Relaxed point defects in MgZnSn2As4 (I-4)

Each is one defect in a periodic cell, named by the atoms that it adds and removes. Nearby atoms may have rearranged, and its site needn't be the most stable one. Unless it was free, the lattice is the bulk crystal's, which may come from another functional.

Zn in place of one Sn atom (As24Mg6Sn11Zn7, charge -1, atomic moments summing to 0.6 μB), relaxed in r2SCAN+rVV10:
48
Lattice="2.9711 -8.9134 -5.9239 2.9711 8.9134 -5.9239 8.9134 -2.9711 5.9239" pbc="T T T"
Mg 5.944 -0.004 -11.841
Zn 5.991 -3.026 -8.921
Sn 8.916 -0.015 -8.884
Zn 5.945 2.971 -8.856
As 4.526 -4.394 -7.449
As 7.367 -1.569 -7.447
As 4.519 1.557 -7.412
Sn 5.974 -6.004 -5.952
Mg 8.974 -3.02 -5.993
Mg 2.974 -2.971 -5.931
Sn 6.006 0.029 -5.864
Sn 11.887 -0.001 -5.915
Mg 8.875 2.914 -5.881
Mg 2.998 3.024 -5.875
Sn 5.896 5.906 -5.864
As 4.379 -7.371 -4.386
As 7.5 -4.505 -4.437
As 13.456 -4.529 -4.389
As 4.382 -1.428 -4.409
As 10.317 -1.449 -4.405
As 7.426 1.513 -4.299
As 4.474 4.418 -4.311
Zn 8.908 -5.948 -3.005
Sn 5.936 -2.984 -2.972
Zn 8.891 0.03 -3.002
Sn 11.903 -2.97 -2.945
Zn 3.008 0.02 -2.916
Zn 5.952 2.964 -2.935
Sn 11.874 2.976 -2.943
Zn 8.862 5.92 -2.924
As 4.454 1.513 -1.646
As 7.429 4.435 -1.64
As 10.339 -10.476 -1.534
As 7.489 -7.346 -1.527
As 4.403 -4.523 -1.499
As 10.33 -4.536 -1.539
As 1.554 -1.412 -1.522
As 7.482 -1.41 -1.541
As 10.326 1.408 -1.516
Mg 5.873 0.042 -0.078
Sn 8.9 -2.972 0.009
Sn 8.874 3.025 -0.028
As 10.477 -7.475 1.536
As 7.336 -4.406 1.527
As 4.544 -1.527 1.503
As 10.478 -1.543 1.523
As 7.348 1.524 1.485
Sn 8.911 0.005 2.954

Sn in place of one Zn atom (As24Mg6Sn13Zn5, charge +2), relaxed in r2SCAN+rVV10:
48
Lattice="2.9711 -8.9134 -5.9239 2.9711 8.9134 -5.9239 8.9134 -2.9711 5.9239" pbc="T T T"
Zn 5.931 -2.973 -8.901
Sn 5.944 2.967 -8.882
Sn 8.959 -0.047 -8.834
As 4.506 -4.384 -7.475
As 7.362 -1.58 -7.453
As 4.411 1.478 -7.358
Sn 5.979 -5.885 -5.967
Mg 3.035 -2.929 -5.973
Sn 11.858 -0.075 -5.965
Mg 8.913 -2.984 -5.931
Sn 5.995 -0.035 -5.882
Mg 8.959 2.904 -5.879
Sn 5.887 5.979 -5.873
As 4.458 -7.466 -4.488
As 7.519 -4.52 -4.384
As 13.443 -4.526 -4.409
As 4.374 -1.419 -4.386
As 10.3 -1.432 -4.393
As 7.497 1.439 -4.372
As 4.38 4.504 -4.373
Zn 8.944 -5.959 -2.976
Sn 11.835 -3.029 -3.019
Sn 5.993 -2.924 -3.005
Zn 2.972 0.027 -2.971
Zn 8.904 0.001 -2.96
Zn 8.895 5.92 -2.978
Sn 5.942 2.974 -2.94
Sn 11.837 3.011 -2.919
As 10.342 -10.488 -1.569
As 7.51 -7.35 -1.527
As 10.328 -4.54 -1.515
As 1.556 -1.398 -1.537
As 7.485 -1.396 -1.509
As 4.394 1.408 -1.522
As 10.328 1.41 -1.529
As 7.484 4.536 -1.523
As 4.496 -4.451 -1.427
Mg 11.82 5.902 -0.053
Sn 8.913 -2.964 -0.003
Mg 5.935 0.013 -0.004
Mg 11.836 0.061 0.042
Sn 8.897 2.966 -0.006
As 10.403 -7.397 1.435
As 7.352 -4.395 1.515
As 4.543 -1.537 1.518
As 10.474 -1.546 1.518
As 7.355 1.531 1.518
Sn 8.914 -0.005 2.937

Sn in place of one Mg atom (As64Mg15Sn33Zn16, charge +2), relaxed in r2SCAN+rVV10:
128
Lattice="0 -11.8845 -11.8478 -11.8845 0 -11.8478 11.8845 0 -11.8478" pbc="T T T"
As -1.44 -10.318 -31.119
Mg 2.964 -8.915 -29.606
As -4.377 -10.465 -28.091
As 1.564 -10.46 -28.088
As -1.561 -7.368 -28.086
Sn -0.001 -8.918 -26.657
Sn 5.927 -8.926 -26.661
Zn 2.96 -5.959 -26.652
Zn -2.968 -11.88 -26.644
As -7.446 -10.473 -25.224
As -1.531 -10.476 -25.22
As 4.398 -10.476 -25.22
As 1.535 -7.364 -25.22
As -4.414 -7.347 -25.207
As -1.527 -4.558 -25.224
Mg -5.915 -11.876 -23.689
Sn -2.968 -8.917 -23.706
Sn 2.967 -8.918 -23.693
Mg 0.008 -5.967 -23.69
Mg -5.943 -5.942 -23.667
Sn 8.882 -8.878 -23.637
Sn 3.005 -3.008 -23.636
As -4.525 -10.335 -22.169
As 1.405 -10.341 -22.169
As 7.32 -10.344 -22.17
As -7.369 -7.508 -22.157
As -1.405 -7.496 -22.176
As 4.54 -7.486 -22.183
As -4.513 -4.379 -22.157
As 1.413 -4.427 -22.164
As -10.454 -10.309 -22.138
As -1.431 -1.574 -22.14
Sn 8.88 -11.83 -20.7
Zn -5.931 -8.918 -20.73
Zn 0.002 -8.915 -20.732
Zn 5.926 -8.905 -20.722
Zn 11.818 -8.879 -20.698
Sn -2.958 -5.955 -20.744
Sn 2.991 -5.961 -20.719
Sn 8.892 -5.925 -20.719
Zn 0.066 -3.002 -20.702
Zn 5.954 -2.981 -20.72
Sn 3.003 -0.052 -20.699
As -7.381 -10.317 -19.296
As -1.438 -10.321 -19.305
As 4.501 -10.33 -19.304
As -10.439 -7.511 -19.306
As -4.503 -7.502 -19.3
As 1.435 -7.508 -19.297
As 7.373 -7.506 -19.296
As -7.379 -4.386 -19.3
As -1.445 -4.374 -19.307
As 4.508 -4.38 -19.294
As -4.504 -1.567 -19.299
As 1.437 -1.564 -19.271
Sn 5.935 -11.875 -17.772
Mg -2.97 -8.917 -17.774
Mg 2.983 -8.907 -17.776
Sn 11.873 -5.952 -17.782
Sn -5.941 -5.944 -17.779
Sn 0.01 -5.933 -17.784
Sn 5.941 -5.944 -17.774
Mg -2.965 -2.969 -17.761
Mg 8.9 -2.979 -17.776
Sn -0.003 0 -17.75
Sn 5.95 -0.011 -17.772
Mg 8.899 -8.899 -17.75
Mg 2.981 -2.984 -17.749
As 1.565 -10.467 -16.267
As -1.568 -7.365 -16.251
As -10.314 -4.522 -16.252
As -4.376 -4.519 -16.25
As -4.374 -10.452 -16.242
As -7.505 -7.368 -16.248
As 4.377 -7.366 -16.247
As 1.56 -4.518 -16.24
As 7.507 -4.522 -16.248
As -7.508 -1.436 -16.241
As -1.568 -1.426 -16.238
As 4.377 -1.422 -16.243
Sn 0.05 -8.885 -14.853
Sn 11.838 -3.004 -14.85
Zn 3.008 -11.824 -14.827
Sn 5.958 -8.896 -14.827
Zn 8.899 -5.956 -14.807
Zn -2.958 -5.929 -14.804
Zn 2.982 -5.932 -14.809
Sn -5.924 -2.963 -14.813
Sn 0.001 -2.968 -14.81
Sn 5.926 -2.992 -14.828
Zn 8.879 -0.07 -14.834
Zn 2.966 -0.005 -14.8
As -1.58 -10.439 -13.403
As -4.392 -7.369 -13.396
As 1.526 -7.33 -13.375
As -7.491 -4.519 -13.396
As -1.536 -4.522 -13.373
As 4.412 -4.541 -13.362
As -10.303 -1.448 -13.4
As -4.4 -1.41 -13.369
As 1.53 -1.409 -13.372
As 7.447 -1.413 -13.378
Sn 2.999 -8.89 -11.912
Mg -5.941 -5.943 -11.861
Sn 2.968 -2.97 -11.859
Sn 8.887 -2.996 -11.913
Mg -0.009 -5.918 -11.843
Sn -2.967 -2.969 -11.845
Mg -0.001 0 -11.841
Mg 5.913 -0.009 -11.845
As -1.414 -7.458 -10.316
As -4.542 -4.399 -10.332
As 1.405 -4.391 -10.327
As 4.528 -1.553 -10.324
As -7.322 -1.54 -10.32
As -1.404 -1.546 -10.322
Sn 2.96 -5.932 -8.897
Zn -0.002 -2.971 -8.884
Zn 5.933 -2.968 -8.882
Sn -2.966 -0.001 -8.896
Sn 2.968 -0.003 -8.898
As -4.502 -1.556 -7.456
As 1.441 -1.567 -7.458
As -1.436 -4.378 -7.449
Sn 0.002 -0.001 -5.959
Mg 2.972 -2.97 -5.927
As -1.56 -1.424 -4.421
Sn 0 0.001 -0.007

Mg in place of one Sn atom (As64Mg17Sn31Zn16, charge -2), relaxed in r2SCAN+rVV10:
128
Lattice="0 -11.8845 -11.8478 -11.8845 0 -11.8478 11.8845 0 -11.8478" pbc="T T T"
Sn -2.95 -11.875 -32.566
Zn 0 -8.914 -32.537
As -1.431 -10.332 -31.105
Sn 0.063 -11.862 -29.58
Mg 2.93 -8.972 -29.57
Mg -2.934 -8.852 -29.571
As -4.357 -10.464 -28.094
As -1.522 -7.39 -28.053
As 1.531 -10.444 -28.049
Zn -8.912 -11.883 -26.65
Zn 2.954 -11.854 -26.697
Sn -5.917 -8.907 -26.663
Sn 5.919 -8.92 -26.664
Zn -2.94 -5.983 -26.694
Sn 0.01 -2.989 -26.658
Zn -2.941 -11.878 -26.612
Mg 0.003 -8.918 -26.65
Zn 2.938 -5.945 -26.606
As -1.53 -10.453 -25.27
As 1.53 -7.377 -25.269
As -7.47 -10.467 -25.225
As 4.401 -10.472 -25.211
As -4.396 -7.357 -25.209
As -1.526 -4.553 -25.222
Mg -5.937 -11.883 -23.688
Mg 5.939 -11.879 -23.695
Mg -0.067 -11.849 -23.736
Sn -2.95 -8.986 -23.74
Sn -8.911 -8.919 -23.691
Sn 2.952 -8.846 -23.741
Mg 0.07 -5.981 -23.729
Mg -5.935 -5.949 -23.695
Mg 5.937 -5.942 -23.687
Sn -2.956 -2.98 -23.713
Sn 2.969 -2.977 -23.694
Mg 0.004 0.001 -23.679
As -10.477 -10.336 -22.154
As -4.548 -10.331 -22.161
As 1.413 -10.333 -22.215
As 7.355 -10.347 -22.161
As -7.352 -7.482 -22.164
As -1.413 -7.498 -22.214
As 4.55 -7.499 -22.164
As -4.528 -4.396 -22.173
As 1.402 -4.4 -22.165
As -1.409 -1.548 -22.168
Sn 2.96 -11.865 -20.764
Zn 0.001 -8.915 -20.769
Sn -2.959 -5.965 -20.762
Zn -5.945 -8.918 -20.722
Zn 5.946 -8.91 -20.723
Sn -8.93 -5.953 -20.72
Sn 2.985 -5.945 -20.748
Zn 0.003 -2.974 -20.728
Zn 5.943 -2.97 -20.726
Sn 2.97 -0.008 -20.721
As -7.387 -10.313 -19.291
As -1.436 -10.321 -19.312
As 4.502 -10.326 -19.302
As -10.452 -7.494 -19.261
As -4.505 -7.5 -19.3
As 1.437 -7.507 -19.314
As 7.388 -7.513 -19.295
As -7.378 -4.385 -19.297
As -1.445 -4.39 -19.306
As 4.506 -4.384 -19.291
As -4.507 -1.556 -19.298
As 1.426 -1.571 -19.299
Sn 5.947 -11.871 -17.768
Mg -2.975 -8.921 -17.774
Mg 2.974 -8.905 -17.774
Sn -5.951 -5.956 -17.767
Sn 0.008 -5.943 -17.786
Sn 5.957 -5.942 -17.776
Mg -2.969 -2.97 -17.766
Mg 2.973 -2.964 -17.765
Mg 8.914 -2.979 -17.763
Sn 5.933 -0.001 -17.777
Sn 11.824 -5.965 -17.734
As 1.563 -10.457 -16.254
As -1.562 -7.37 -16.254
As -10.321 -4.518 -16.26
As -1.562 -1.425 -16.26
As -4.384 -10.459 -16.248
As -7.53 -7.363 -16.242
As 4.387 -7.368 -16.248
As -4.385 -4.517 -16.25
As 1.559 -4.514 -16.245
As 7.513 -4.525 -16.234
As -7.503 -1.426 -16.248
As 4.382 -1.425 -16.235
Sn 0.001 -8.914 -14.814
Zn -2.972 -5.942 -14.804
Zn 2.977 -5.94 -14.805
Sn -5.943 -2.971 -14.803
Sn -0.007 -2.954 -14.814
Sn 5.948 -2.975 -14.835
Zn 8.91 -0.003 -14.804
As -1.534 -10.473 -13.368
As -4.415 -7.358 -13.377
As 1.534 -7.353 -13.368
As -7.475 -4.526 -13.377
As -1.533 -4.531 -13.372
As 4.417 -4.529 -13.374
As -10.351 -1.41 -13.368
As -4.411 -1.416 -13.379
As 1.531 -1.392 -13.375
As 7.473 -1.417 -13.371
Sn 2.96 -2.967 -11.868
Sn -2.974 -8.907 -11.844
Mg -0.006 -5.941 -11.833
Sn -2.969 -2.965 -11.849
As -1.405 -7.491 -10.309
As -4.531 -4.399 -10.322
As 1.411 -4.396 -10.321
As -7.352 -1.542 -10.323
As -1.399 -1.543 -10.323
As 4.529 -1.548 -10.329
Sn -2.966 -5.934 -8.875
Zn -0.003 -2.969 -8.883
Zn 5.942 -2.971 -8.884
Sn -2.98 0.001 -8.902
As -1.425 -4.371 -7.452
As 1.444 -1.553 -7.461
As -4.501 -1.559 -7.444
Mg 2.966 -2.971 -5.919
Sn -0.006 -0.001 -5.938
As -1.557 -1.429 -4.394
